Relaxed surfaces of Sr23O26 (P4/mmm)

Miller indices refer to the conventional cell with roughly a = 5.1 Å, c = 32.2 Å. A slab's termination, or an adsorbate's site, needn't be the most stable one. Unless it was free, the lattice is the bulk crystal's, which may come from another functional.

A (001) slab (26 O and 23 Sr atoms, net moment 2 μB), relaxed in r2SCAN with the first 32 atoms held:
49
Lattice="5.1318 0 0 0 5.1318 0 0 0 45.1951" pbc="T T F"
Sr 0 0 14.101
O 2.566 0 14.118
O 0 2.566 14.118
Sr 2.566 2.566 14.155
O 0 0 16.697
Sr 2.566 0 16.712
Sr 0 2.566 16.712
O 2.566 2.566 16.74
Sr 0 0 19.298
O 2.566 0 19.3
O 0 2.566 19.3
Sr 2.566 2.566 19.305
O 0 0 21.886
Sr 2.566 0 21.889
Sr 0 2.566 21.889
O 2.566 2.566 21.892
Sr 0 0 24.476
O 2.566 0 24.476
O 0 2.566 24.476
Sr 2.566 2.566 24.476
O 0 0 27.067
Sr 2.566 0 27.064
Sr 0 2.566 27.064
O 2.566 2.566 27.061
Sr 2.566 2.566 29.647
Sr 0 0 29.655
O 2.566 0 29.652
O 0 2.566 29.652
Sr 2.566 0 32.241
Sr 0 2.566 32.241
O 2.566 2.566 32.213
O 0 0 32.256
O 2.566 0 7.711
O 0 2.566 7.711
Sr 0 0 8.629
O 2.566 0 9.042
O 0 2.566 9.042
O 0 0 11.328
Sr 2.566 0 11.54
Sr 0 2.566 11.54
O 2.566 2.566 11.738
Sr 0 0 34.832
Sr 2.566 2.566 34.826
O 2.566 0 34.855
O 0 2.566 34.855
O 0 0 37.331
O 2.566 2.566 37.319
Sr 2.566 0 37.387
Sr 0 2.566 37.387

A (100) slab (78 O and 69 Sr atoms, net moment 5.9 μB), relaxed in r2SCAN with the first 49 atoms held:
147
Lattice="5.1318 0 0 0 32.2171 0 0 0 28.2294" pbc="T T F"
Sr 0 0 12.832
O 2.566 0.668 12.832
O 0 3.09 12.832
Sr 2.566 3.178 12.832
Sr 0 5.733 12.832
O 2.566 5.75 12.832
O 0 8.329 12.832
Sr 2.566 8.344 12.832
Sr 0 10.93 12.832
O 2.566 10.932 12.832
O 0 13.518 12.832
Sr 2.566 13.521 12.832
Sr 0 16.109 12.832
O 2.566 16.109 12.832
O 0 18.699 12.832
Sr 2.566 18.696 12.832
Sr 0 21.287 12.832
O 2.566 21.285 12.832
O 0 23.888 12.832
Sr 2.566 23.873 12.832
Sr 0 26.484 12.832
O 2.566 26.467 12.832
Sr 2.566 29.04 12.832
O 0 29.127 12.832
O 2.566 31.549 12.832
O 0 0.668 15.398
Sr 0 3.178 15.398
O 2.566 3.354 15.398
O 0 5.75 15.398
Sr 2.566 5.788 15.398
Sr 0 8.344 15.398
O 2.566 8.372 15.398
O 0 10.932 15.398
Sr 2.566 10.938 15.398
Sr 0 13.521 15.398
O 2.566 13.524 15.398
O 0 16.109 15.398
Sr 2.566 16.109 15.398
Sr 0 18.696 15.398
O 2.566 18.693 15.398
O 0 21.285 15.398
Sr 2.566 21.279 15.398
O 2.566 23.845 15.398
Sr 0 23.873 15.398
Sr 2.566 26.429 15.398
O 0 26.467 15.398
O 2.566 28.863 15.398
Sr 0 29.04 15.398
O 0 31.549 15.398
O 2.566 0.691 7.57
O 2.566 31.526 7.57
Sr 0 5.727 7.728
Sr 2.566 8.336 7.691
Sr 0 10.927 7.695
O 2.566 10.929 7.748
Sr 2.566 13.519 7.692
Sr 0 16.109 7.694
Sr 2.566 18.698 7.692
Sr 0 21.29 7.695
O 2.566 21.288 7.748
Sr 2.566 23.881 7.691
Sr 0 26.491 7.728
O 2.566 5.733 7.762
O 0 8.331 7.759
O 0 13.519 7.753
O 2.566 16.109 7.751
O 0 18.698 7.753
O 0 23.886 7.759
O 2.566 26.484 7.762
O 0 3.119 7.862
Sr 2.566 3.188 7.851
Sr 2.566 29.029 7.851
O 0 29.098 7.862
Sr 0 0 7.982
O 0 5.77 10.239
Sr 0 8.35 10.249
O 2.566 8.381 10.217
O 0 10.939 10.219
Sr 2.566 10.938 10.243
Sr 0 13.521 10.244
O 2.566 13.526 10.217
O 0 16.109 10.218
Sr 2.566 16.109 10.244
Sr 0 18.696 10.244
O 2.566 18.691 10.217
O 0 21.278 10.219
Sr 2.566 21.279 10.243
O 2.566 23.836 10.217
Sr 0 23.867 10.249
O 0 26.447 10.239
Sr 0 3.162 10.324
O 2.566 3.37 10.276
Sr 2.566 5.803 10.274
Sr 2.566 26.414 10.274
O 2.566 28.847 10.276
Sr 0 29.055 10.324
O 0 0.687 10.366
O 0 31.53 10.366
Sr 0 0 17.936
O 2.566 0.669 17.914
Sr 2.566 3.184 17.929
Sr 2.566 29.034 17.929
O 2.566 31.548 17.914
O 0 3.145 17.987
Sr 0 5.762 17.962
O 2.566 5.801 17.983
O 0 8.364 18.003
Sr 2.566 8.366 17.966
Sr 0 10.946 17.978
O 2.566 10.953 18.006
O 0 13.529 18.007
Sr 2.566 13.529 17.979
Sr 0 16.109 17.981
O 2.566 16.109 18.008
O 0 18.688 18.007
Sr 2.566 18.689 17.979
Sr 0 21.271 17.978
O 2.566 21.264 18.006
O 0 23.853 18.003
Sr 2.566 23.851 17.966
O 2.566 26.416 17.983
Sr 0 26.455 17.962
O 0 29.072 17.987
O 0 0.66 20.377
O 2.566 3.481 20.372
O 0 5.805 20.449
O 0 26.412 20.449
O 2.566 28.736 20.372
O 0 31.557 20.377
Sr 0 3.237 20.452
Sr 2.566 5.85 20.516
Sr 0 8.381 20.52
O 2.566 8.414 20.468
O 0 10.957 20.47
Sr 2.566 10.962 20.532
Sr 0 13.532 20.533
O 2.566 13.535 20.474
O 0 16.109 20.474
Sr 2.566 16.109 20.535
Sr 0 18.685 20.533
O 2.566 18.682 20.474
O 0 21.26 20.47
Sr 2.566 21.255 20.532
Sr 0 23.836 20.52
O 2.566 23.803 20.468
Sr 2.566 26.367 20.516
Sr 0 28.98 20.452

A (101) slab (78 O and 69 Sr atoms, net moment 6 μB), relaxed in r2SCAN with the first 78 atoms held:
147
Lattice="5.1318 0 0 0 32.6232 0 0 0 32.1517" pbc="T T F"
O 0 30.753 12.163
Sr 0 15.101 12.268
O 2.566 15.101 12.268
O 0 32.072 12.373
O 0 17.659 12.676
Sr 2.566 17.656 12.675
Sr 0 1.927 12.768
O 2.566 2.101 12.796
Sr 0 20.215 13.083
O 2.566 20.212 13.082
O 0 4.468 13.173
Sr 2.566 4.505 13.178
O 0 22.783 13.492
Sr 2.566 22.769 13.489
Sr 0 7.029 13.581
O 2.566 7.057 13.585
Sr 0 25.347 13.9
O 2.566 25.33 13.897
O 0 9.585 13.988
Sr 2.566 9.591 13.989
Sr 2.566 27.871 14.302
O 0 27.957 14.316
Sr 0 12.142 14.395
O 2.566 12.145 14.395
O 2.566 30.349 14.697
O 0 14.697 14.802
Sr 2.566 14.697 14.802
Sr 0 31.009 14.802
O 2.566 31.668 14.907
O 2.566 17.249 15.208
Sr 0 17.252 15.209
O 0 1.437 15.288
Sr 2.566 1.523 15.302
O 0 19.809 15.616
Sr 2.566 19.804 15.615
Sr 0 4.047 15.704
O 2.566 4.064 15.706
O 2.566 22.337 16.019
Sr 0 22.365 16.023
O 0 6.611 16.112
Sr 2.566 6.626 16.115
O 0 24.927 16.431
Sr 2.566 24.889 16.426
Sr 0 9.18 16.521
O 2.566 9.182 16.522
O 2.566 27.293 16.808
Sr 0 27.467 16.836
O 0 11.735 16.928
Sr 2.566 11.738 16.929
O 0 29.946 17.231
Sr 0 14.293 17.336
O 2.566 14.293 17.336
O 0 31.265 17.441
Sr 2.566 16.849 17.743
O 0 16.852 17.743
Sr 0 1.12 17.836
O 2.566 1.294 17.864
O 0 3.66 18.24
Sr 2.566 3.697 18.246
Sr 0 19.407 18.15
O 2.566 19.405 18.15
Sr 0 6.222 18.648
O 0 21.976 18.56
Sr 2.566 21.961 18.557
O 2.566 6.25 18.653
Sr 0 24.54 18.968
O 2.566 24.523 18.965
O 0 8.778 19.056
Sr 2.566 8.783 19.056
Sr 2.566 27.063 19.37
O 0 27.15 19.384
Sr 0 11.334 19.463
O 2.566 11.338 19.463
O 2.566 29.542 19.765
O 0 13.89 19.87
Sr 2.566 13.89 19.87
Sr 0 30.201 19.87
O 2.566 30.861 19.975
Sr 0 2.957 7.751
O 2.566 3.014 7.861
Sr 2.566 5.404 8.143
O 0 5.318 8.216
Sr 0 7.923 8.526
O 2.566 7.917 8.588
Sr 2.566 10.452 8.926
O 0 10.409 8.984
Sr 0 12.984 9.331
O 2.566 31.277 9.297
O 2.566 12.964 9.391
O 0 15.496 9.806
Sr 2.566 15.522 9.752
O 2.566 32.492 9.893
Sr 0 32.148 9.994
O 0 2.031 10.066
Sr 2.566 2.354 10.231
O 2.566 18.033 10.212
Sr 0 18.063 10.165
O 2.566 4.915 10.612
O 0 20.58 10.62
Sr 2.566 20.602 10.567
Sr 0 4.96 10.676
O 0 7.437 10.997
Sr 0 23.149 10.983
O 2.566 23.091 11.017
Sr 2.566 7.492 11.05
O 2.566 10.014 11.41
O 0 25.671 11.442
Sr 2.566 25.651 11.362
Sr 0 10.029 11.452
O 0 12.553 11.812
Sr 2.566 12.568 11.859
O 2.566 27.97 11.858
Sr 0 28.204 11.854
O 0 0.81 20.237
Sr 2.566 0.795 20.284
Sr 0 16.428 20.283
O 2.566 16.414 20.311
O 2.566 3.288 20.711
O 0 18.954 20.71
Sr 2.566 18.964 20.691
Sr 0 3.27 20.763
O 0 5.85 21.102
Sr 0 21.511 21.08
O 2.566 21.473 21.119
Sr 2.566 5.828 21.171
O 2.566 8.388 21.513
O 0 24.04 21.486
Sr 2.566 24.037 21.464
Sr 0 8.376 21.57
O 0 10.932 21.915
O 2.566 26.445 21.923
Sr 0 26.662 21.922
Sr 2.566 10.926 21.978
O 0 29.234 22.24
O 2.566 13.468 22.327
Sr 0 13.47 22.386
O 0 30.516 22.41
O 0 16.003 22.742
Sr 2.566 16.007 22.806
Sr 0 18.54 23.208
O 2.566 18.542 23.152
O 0 21.051 23.54
Sr 2.566 21.069 23.606
Sr 0 23.571 23.983
O 2.566 23.613 23.95
O 0 25.947 24.267
Sr 2.566 26.04 24.307

A (101) slab (78 O and 69 Sr atoms, net moment 6 μB), relaxed in r2SCAN with the first 59 atoms held:
147
Lattice="5.1318 0 0 0 32.6232 0 0 0 30.3017" pbc="T T F"
O 0 30.753 12.256
Sr 0 15.101 12.361
O 2.566 15.101 12.361
O 0 32.072 12.466
O 0 17.659 12.768
Sr 2.566 17.656 12.768
Sr 0 1.927 12.861
O 2.566 2.101 12.888
Sr 0 20.215 13.175
O 2.566 20.212 13.175
O 0 4.468 13.265
Sr 2.566 4.505 13.271
O 0 22.783 13.585
Sr 2.566 22.769 13.582
Sr 0 7.029 13.673
O 2.566 7.057 13.678
Sr 0 25.347 13.993
O 2.566 25.33 13.99
O 0 9.585 14.081
Sr 2.566 9.591 14.081
Sr 2.566 27.871 14.395
O 0 27.957 14.409
Sr 0 12.142 14.488
O 2.566 12.145 14.488
O 2.566 30.349 14.79
O 0 14.697 14.895
Sr 2.566 14.697 14.895
Sr 0 31.009 14.895
O 2.566 31.668 15
O 2.566 17.249 15.301
Sr 0 17.252 15.302
O 0 1.437 15.381
Sr 2.566 1.523 15.395
O 0 19.809 15.709
Sr 2.566 19.804 15.708
Sr 0 4.047 15.797
O 2.566 4.064 15.799
O 2.566 22.337 16.112
Sr 0 22.365 16.116
O 0 6.611 16.205
Sr 2.566 6.626 16.207
O 0 24.927 16.524
Sr 2.566 24.889 16.518
Sr 0 9.18 16.614
O 2.566 9.182 16.615
O 2.566 27.293 16.901
Sr 0 27.467 16.929
O 0 11.735 17.021
Sr 2.566 11.738 17.022
O 0 29.946 17.324
Sr 0 14.293 17.429
O 2.566 14.293 17.429
O 0 31.265 17.534
Sr 2.566 16.849 17.836
O 0 16.852 17.836
Sr 0 1.12 17.929
O 2.566 1.294 17.956
Sr 0 19.407 18.243
O 2.566 19.405 18.243
O 0 18.836 7.746
Sr 2.566 18.801 7.653
Sr 0 2.941 7.906
O 2.566 2.993 7.956
O 2.566 21.143 8.18
Sr 0 21.19 8.154
O 0 5.334 8.286
Sr 2.566 5.38 8.26
Sr 2.566 23.668 8.54
Sr 0 7.878 8.628
O 0 23.727 8.612
O 2.566 7.901 8.685
Sr 2.566 10.406 9.019
Sr 0 26.188 8.974
O 2.566 26.194 8.998
O 0 10.395 9.079
Sr 0 12.924 9.43
O 2.566 31.081 9.391
O 2.566 12.93 9.49
Sr 2.566 28.632 9.495
O 0 28.904 9.539
O 2.566 32.43 9.69
O 0 15.412 9.915
Sr 2.566 15.408 9.86
Sr 0 31.386 9.895
Sr 0 17.983 10.046
O 2.566 18.021 10.009
Sr 2.566 2.254 10.326
O 0 2.406 10.261
Sr 2.566 20.621 10.648
O 0 20.667 10.624
O 2.566 4.938 10.725
Sr 0 4.892 10.767
O 2.566 23.161 11.002
O 0 7.47 11.114
Sr 2.566 7.455 11.145
Sr 0 23.19 11.061
O 0 25.757 11.427
Sr 0 9.995 11.541
O 2.566 10.016 11.518
Sr 2.566 25.694 11.479
O 2.566 28.092 11.847
O 0 12.547 11.929
Sr 2.566 12.531 11.959
Sr 0 28.278 11.954
Sr 2.566 3.704 18.319
O 0 3.656 18.386
Sr 2.566 21.954 18.64
Sr 0 6.208 18.742
O 0 21.924 18.674
O 2.566 6.227 18.774
Sr 0 24.511 19.04
Sr 2.566 8.757 19.143
O 2.566 24.467 19.059
O 0 8.758 19.186
Sr 2.566 27.133 19.429
Sr 0 11.323 19.549
O 0 26.974 19.47
O 2.566 11.292 19.57
O 2.566 29.672 19.878
Sr 0 30.639 20.036
Sr 2.566 13.963 20.145
O 0 13.926 20.179
O 0 0.597 20.301
Sr 0 16.538 20.339
O 2.566 16.534 20.278
O 2.566 30.958 20.276
Sr 2.566 0.818 20.37
O 0 19.012 20.705
O 2.566 3.244 20.806
Sr 2.566 19.019 20.762
Sr 0 3.256 20.855
O 2.566 21.517 21.104
O 0 5.76 21.196
Sr 0 21.548 21.165
Sr 2.566 5.776 21.269
Sr 2.566 24.034 21.542
O 0 24.069 21.506
O 2.566 8.263 21.6
Sr 0 8.288 21.657
O 2.566 26.399 21.782
Sr 0 26.57 21.878
O 0 10.82 22.009
Sr 2.566 10.769 22.049
O 0 29.159 22.182
O 2.566 13.129 22.449
Sr 0 13.157 22.541
O 0 30.365 22.628

A (102) slab (78 O and 69 Sr atoms, net moment 5.9 μB), relaxed in r2SCAN with the first 57 atoms held:
147
Lattice="5.1318 0 0 0 33.8124 0 0 0 29.9814" pbc="T T F"
Sr 0 25.235 12.421
O 2.566 25.218 12.416
Sr 0 17.035 12.502
O 2.566 17.032 12.501
Sr 0 8.857 12.59
O 2.566 8.859 12.59
Sr 0 0.691 12.681
O 2.566 0.859 12.735
Sr 2.566 27.669 13.197
O 0 27.753 13.224
O 0 19.501 13.288
Sr 2.566 19.497 13.286
O 0 11.323 13.375
Sr 2.566 11.325 13.376
O 0 3.142 13.462
Sr 2.566 3.178 13.473
O 2.566 30.061 13.959
O 2.566 21.941 14.065
Sr 0 21.968 14.074
Sr 0 5.614 14.249
Sr 0 13.791 14.161
O 2.566 13.791 14.161
Sr 0 30.697 14.161
O 2.566 5.641 14.258
O 2.566 31.333 14.364
Sr 2.566 24.404 14.849
O 0 16.259 14.948
Sr 2.566 16.256 14.947
O 0 24.439 14.861
O 0 8.08 15.035
Sr 2.566 8.085 15.037
O 0 33.641 15.099
Sr 2.566 33.725 15.126
O 2.566 26.722 15.588
Sr 0 26.891 15.642
Sr 0 18.725 15.733
O 2.566 18.723 15.733
Sr 0 10.546 15.821
O 2.566 10.55 15.822
Sr 0 2.347 15.902
O 2.566 2.363 15.907
O 0 29.282 16.404
O 0 21.203 16.523
Sr 2.566 21.189 16.518
O 0 13.012 16.606
Sr 2.566 13.012 16.606
O 0 4.821 16.69
Sr 2.566 4.835 16.694
O 0 30.554 16.809
Sr 0 23.677 17.311
O 2.566 23.661 17.306
Sr 0 15.477 17.392
O 2.566 15.474 17.391
Sr 0 7.299 17.479
O 2.566 7.301 17.48
Sr 0 32.946 17.571
O 2.566 33.114 17.624
Sr 0 10.689 7.703
O 2.566 10.708 7.793
Sr 0 2.318 7.897
O 2.566 2.384 8
Sr 2.566 21.319 8.398
Sr 2.566 12.981 8.539
O 0 21.331 8.488
O 0 12.914 8.571
O 0 4.609 8.682
Sr 2.566 4.675 8.666
O 2.566 32.685 8.669
O 0 30.111 8.873
Sr 2.566 30.103 8.956
Sr 0 23.61 9.237
Sr 0 15.361 9.303
O 2.566 23.527 9.262
Sr 0 7.052 9.39
O 2.566 7.076 9.449
O 2.566 15.37 9.367
Sr 0 32.403 9.567
O 0 9.6 9.935
Sr 2.566 9.57 9.964
Sr 2.566 25.957 9.981
O 0 1.243 10.105
O 0 17.712 10.149
Sr 2.566 17.734 10.09
O 0 25.977 10.07
O 2.566 32.317 10.109
Sr 2.566 1.141 10.168
O 2.566 20.259 10.643
O 2.566 28.311 10.606
Sr 0 20.228 10.674
Sr 0 28.412 10.702
Sr 0 12.084 10.936
O 2.566 12.123 10.924
O 2.566 3.94 11.033
Sr 0 3.845 11.052
Sr 2.566 22.733 11.645
O 0 22.769 11.619
O 0 14.554 11.69
Sr 2.566 14.553 11.733
O 0 30.853 11.675
O 0 6.392 11.773
Sr 2.566 6.385 11.818
O 0 32.109 12.12
Sr 2.566 26.19 18.023
O 0 26.047 18.066
Sr 2.566 9.776 18.249
O 0 17.917 18.206
Sr 2.566 17.932 18.159
Sr 2.566 1.64 18.335
O 0 9.769 18.292
O 0 1.558 18.381
Sr 0 20.443 18.944
O 2.566 28.59 18.878
Sr 0 12.238 19.045
O 2.566 20.372 18.957
O 2.566 12.199 19.059
Sr 0 29.533 19.172
Sr 0 4.093 19.335
O 2.566 4.077 19.379
O 2.566 29.808 19.438
O 0 6.609 19.836
O 0 31.999 19.8
Sr 2.566 6.593 19.895
O 0 22.91 19.949
Sr 2.566 22.922 19.859
Sr 2.566 32.22 19.896
O 0 14.696 20.045
Sr 2.566 14.727 20.014
O 2.566 25.298 20.268
Sr 0 25.482 20.396
O 2.566 17.204 20.519
O 2.566 8.954 20.616
Sr 0 17.22 20.581
Sr 0 0.668 20.737
O 2.566 0.727 20.718
Sr 0 8.961 20.68
O 0 27.894 21.189
O 0 19.624 21.316
Sr 2.566 11.335 21.447
O 0 11.401 21.413
Sr 2.566 19.555 21.353
O 0 2.919 21.486
Sr 2.566 2.952 21.595
O 0 29.068 21.722
O 2.566 21.819 22.095
O 2.566 13.605 22.195
Sr 0 21.871 22.173
Sr 0 13.621 22.286
